Relaxed structures: LaRhAl4Si2

In LaRhAl4Si2, every Al atom was replaced by Ga, In or Tl. Each began in the structure of LaRhAl4Si2, and the atoms and the lattice relaxed within its symmetry.

LaRhAl4Si2 (P4/mmm), relaxed in PBEsol (our DFT code):
{"group": "P4/mmm", "cell": {"a": 4.23, "c": 7.982}, "sites": [["Al", "4i", 0, 0.5, 0.3321], ["La", "1a", 0, 0, 0], ["Rh", "1b", 0, 0, 0.5], ["Si", "2h", 0.5, 0.5, 0.144]]}

LaRhAl4Si2 (P4/mmm), relaxed in LDA (Quantum ESPRESSO):
{"group": "P4/mmm", "cell": {"a": 4.203, "c": 7.915}, "sites": [["Al", "4i", 0, 0.5, 0.3321], ["La", "1a", 0, 0, 0], ["Rh", "1b", 0, 0, 0.5], ["Si", "2h", 0.5, 0.5, 0.1443]]}

LaRhAl4Si2 (P4/mmm), relaxed in vdW-DF3-opt1 (Quantum ESPRESSO):
{"group": "P4/mmm", "cell": {"a": 4.248, "c": 7.99}, "sites": [["Al", "4i", 0, 0.5, 0.3324], ["La", "1a", 0, 0, 0], ["Rh", "1b", 0, 0, 0.5], ["Si", "2h", 0.5, 0.5, 0.1447]]}

LaRhAl4Si2 (P4/mmm), relaxed in r2SCAN+SOC (our DFT code):
{"group": "P4/mmm", "cell": {"a": 4.253, "c": 8.023}, "sites": [["Al", "4i", 0, 0.5, 0.3337], ["La", "1a", 0, 0, 0], ["Rh", "1b", 0, 0, 0.5], ["Si", "2h", 0.5, 0.5, 0.144]]}

LaRhAl4Si2 (P4/mmm), relaxed in HSE06 (our DFT code):
{"group": "P4/mmm", "cell": {"a": 4.244, "c": 8.006}, "sites": [["Al", "4i", 0, 0.5, 0.3336], ["La", "1a", 0, 0, 0], ["Rh", "1b", 0, 0, 0.5], ["Si", "2h", 0.5, 0.5, 0.1436]]}

LaRhGa4Si2 (P4/mmm), relaxed in PBEsol (our DFT code):
{"group": "P4/mmm", "cell": {"a": 4.309, "c": 7.728}, "sites": [["Ga", "4i", 0, 0.5, 0.3291], ["La", "1a", 0, 0, 0], ["Rh", "1b", 0, 0, 0.5], ["Si", "2h", 0.5, 0.5, 0.1477]]}

LaRhGa4Si2 (P4/mmm), relaxed in r2SCAN+SOC (our DFT code):
{"group": "P4/mmm", "cell": {"a": 4.344, "c": 7.753}, "sites": [["Ga", "4i", 0, 0.5, 0.3304], ["La", "1a", 0, 0, 0], ["Rh", "1b", 0, 0, 0.5], ["Si", "2h", 0.5, 0.5, 0.1478]]}

LaRhGa4Si2 (P4/mmm), relaxed in HSE06 (our DFT code):
{"group": "P4/mmm", "cell": {"a": 4.312, "c": 7.86}, "sites": [["Ga", "4i", 0, 0.5, 0.3308], ["La", "1a", 0, 0, 0], ["Rh", "1b", 0, 0, 0.5], ["Si", "2h", 0.5, 0.5, 0.1454]]}

LaRhIn4Si2 (P4/mmm), relaxed in PBEsol (our DFT code):
{"group": "P4/mmm", "cell": {"a": 4.514, "c": 8.503}, "sites": [["In", "4i", 0, 0.5, 0.3238], ["La", "1a", 0, 0, 0], ["Rh", "1b", 0, 0, 0.5], ["Si", "2h", 0.5, 0.5, 0.1327]]}

LaRhIn4Si2 (P4/mmm), relaxed in r2SCAN+SOC (our DFT code):
{"group": "P4/mmm", "cell": {"a": 4.548, "c": 8.58}, "sites": [["In", "4i", 0, 0.5, 0.325], ["La", "1a", 0, 0, 0], ["Rh", "1b", 0, 0, 0.5], ["Si", "2h", 0.5, 0.5, 0.1318]]}

LaRhIn4Si2 (P4/mmm), relaxed in HSE06 (our DFT code):
{"group": "P4/mmm", "cell": {"a": 4.534, "c": 8.587}, "sites": [["In", "4i", 0, 0.5, 0.3252], ["La", "1a", 0, 0, 0], ["Rh", "1b", 0, 0, 0.5], ["Si", "2h", 0.5, 0.5, 0.1317]]}

LaRhTl4Si2 (P4/mmm), relaxed in PBEsol (our DFT code):
{"group": "P4/mmm", "cell": {"a": 4.63, "c": 8.651}, "sites": [["La", "1a", 0, 0, 0], ["Rh", "1b", 0, 0, 0.5], ["Si", "2h", 0.5, 0.5, 0.1296], ["Tl", "4i", 0, 0.5, 0.3192]]}

LaRhTl4Si2 (P4/mmm), relaxed in LDA (Quantum ESPRESSO):
{"group": "P4/mmm", "cell": {"a": 4.602, "c": 8.486}, "sites": [["La", "1a", 0, 0, 0], ["Rh", "1b", 0, 0, 0.5], ["Si", "2h", 0.5, 0.5, 0.131], ["Tl", "4i", 0, 0.5, 0.3187]]}

LaRhTl4Si2 (P4/mmm), relaxed in vdW-DF3-opt1 (Quantum ESPRESSO):
{"group": "P4/mmm", "cell": {"a": 4.651, "c": 8.729}, "sites": [["La", "1a", 0, 0, 0], ["Rh", "1b", 0, 0, 0.5], ["Si", "2h", 0.5, 0.5, 0.1286], ["Tl", "4i", 0, 0.5, 0.3195]]}

LaRhTl4Si2 (P4/mmm), relaxed in r2SCAN+SOC (our DFT code):
{"group": "P4/mmm", "cell": {"a": 4.665, "c": 8.712}, "sites": [["La", "1a", 0, 0, 0], ["Rh", "1b", 0, 0, 0.5], ["Si", "2h", 0.5, 0.5, 0.1285], ["Tl", "4i", 0, 0.5, 0.3201]]}

LaRhTl4Si2 (P4/mmm), relaxed in HSE06 (our DFT code):
{"group": "P4/mmm", "cell": {"a": 4.65, "c": 8.761}, "sites": [["La", "1a", 0, 0, 0], ["Rh", "1b", 0, 0, 0.5], ["Si", "2h", 0.5, 0.5, 0.1282], ["Tl", "4i", 0, 0.5, 0.3204]]}

LaRhGa4Si2 (P4/mmm), held on the lattice of LaRhAl4Si2, relaxed in r2SCAN (our DFT code):
{"group": "P4/mmm", "cell": {"a": 4.256, "c": 8.013}, "sites": [["Ga", "4i", 0, 0.5, 0.3304], ["La", "1a", 0, 0, 0], ["Rh", "1b", 0, 0, 0.5], ["Si", "2h", 0.5, 0.5, 0.1438]]}

LaRhGa4Si2 (P4/mmm), held on the lattice of LaRhAl4Si2, relaxed in PBEsol (our DFT code):
{"group": "P4/mmm", "cell": {"a": 4.231, "c": 7.98}, "sites": [["Ga", "4i", 0, 0.5, 0.3292], ["La", "1a", 0, 0, 0], ["Rh", "1b", 0, 0, 0.5], ["Si", "2h", 0.5, 0.5, 0.1438]]}

LaRhGa4Si2 (P4/mmm), held on the lattice of LaRhAl4Si2, relaxed in r2SCAN+SOC (our DFT code):
{"group": "P4/mmm", "cell": {"a": 4.253, "c": 8.023}, "sites": [["Ga", "4i", 0, 0.5, 0.3302], ["La", "1a", 0, 0, 0], ["Rh", "1b", 0, 0, 0.5], ["Si", "2h", 0.5, 0.5, 0.1435]]}

LaRhGa4Si2 (P4/mmm), held on the lattice of LaRhAl4Si2, relaxed in HSE06 (our DFT code):
{"group": "P4/mmm", "cell": {"a": 4.244, "c": 8.006}, "sites": [["Ga", "4i", 0, 0.5, 0.3304], ["La", "1a", 0, 0, 0], ["Rh", "1b", 0, 0, 0.5], ["Si", "2h", 0.5, 0.5, 0.143]]}
